Relaxed surfaces of CdSe (P63mc)

Miller indices refer to the conventional cell with roughly a = 4.3 Å, c = 7.0 Å. A slab's termination, or an adsorbate's site, needn't be the most stable one. Unless it was free, the lattice is the bulk crystal's, which may come from another functional.

A (10-10) slab (8 Cd and 8 Se atoms), relaxed in r2SCAN+rVV10:
16
Lattice="4.3185 0 0 0 7.0375 0 0 0 26.8464" pbc="T T F"
Se 2.159 2.749 6.944
Cd 2.159 0.391 7.846
Cd 0 3.394 8.289
Se 0 6.104 8.487
Se 0 2.577 10.849
Cd 0 6.964 11.01
Cd 2.159 3.431 12.105
Se 2.159 6.08 12.237
Se 2.159 2.561 14.609
Cd 2.159 6.95 14.742
Cd 0 3.445 15.836
Se 0 6.096 15.998
Se 0 2.585 18.36
Cd 0 6.912 18.557
Cd 2.159 3.91 19
Se 2.159 6.267 19.902

A (11-20) slab (14 Cd and 14 Se atoms), relaxed in r2SCAN+rVV10:
28
Lattice="7.0375 0 0 0 7.4798 0 0 0 27.3355" pbc="T T F"
Se 6.194 2.351 7.008
Se 2.675 5.128 7.008
Cd 3.795 2.928 7.713
Cd 0.276 4.552 7.713
Cd 6.961 1.248 9.256
Cd 3.443 6.231 9.256
Se 2.598 1.27 9.353
Se 6.116 6.21 9.353
Cd 3.459 2.499 11.536
Se 6.114 2.476 11.477
Se 2.595 5.004 11.477
Cd 6.978 4.981 11.536
Se 2.574 1.239 13.668
Cd 6.961 1.262 13.668
Cd 3.442 6.218 13.668
Se 6.093 6.24 13.668
Cd 3.459 2.499 15.799
Cd 6.978 4.981 15.799
Se 6.114 2.476 15.859
Se 2.595 5.004 15.859
Se 2.598 1.27 17.983
Se 6.116 6.21 17.983
Cd 6.961 1.248 18.079
Cd 3.443 6.231 18.079
Cd 3.795 2.928 19.623
Cd 0.276 4.552 19.623
Se 6.194 2.351 20.328
Se 2.675 5.128 20.328

A (21-30) slab (16 Cd and 16 Se atoms), relaxed in r2SCAN+rVV10:
32
Lattice="7.0375 0 0 0 11.4257 0 0 0 24.7461" pbc="T T F"
Se 2.67 9.097 7.002
Se 6.181 6.376 7.56
Cd 0.294 8.653 7.836
Cd 3.777 7.077 8.119
Se 2.679 1.75 8.318
Cd 3.355 10.73 8.951
Se 6.065 10.572 9.124
Cd 0.312 1.409 9.159
Se 2.589 5.689 10
Cd 6.955 5.715 9.973
Cd 3.422 3.163 10.374
Se 6.089 3.248 10.495
Se 2.559 9.798 11.349
Cd 6.931 9.77 11.526
Cd 3.423 7.331 11.882
Se 6.089 7.302 11.941
Se 2.57 2.491 12.805
Cd 6.942 2.463 12.864
Cd 3.412 0.023 13.22
Se 6.078 11.421 13.397
Se 2.57 6.545 14.251
Cd 6.941 6.631 14.372
Se 6.107 4.105 14.746
Cd 3.436 4.078 14.773
Cd 3.831 8.384 15.587
Se 2.547 10.647 15.622
Cd 6.874 10.489 15.795
Se 6.198 8.044 16.428
Cd 0.258 2.717 16.627
Cd 3.813 1.14 16.911
Se 2.663 3.418 17.186
Se 6.189 0.697 17.744
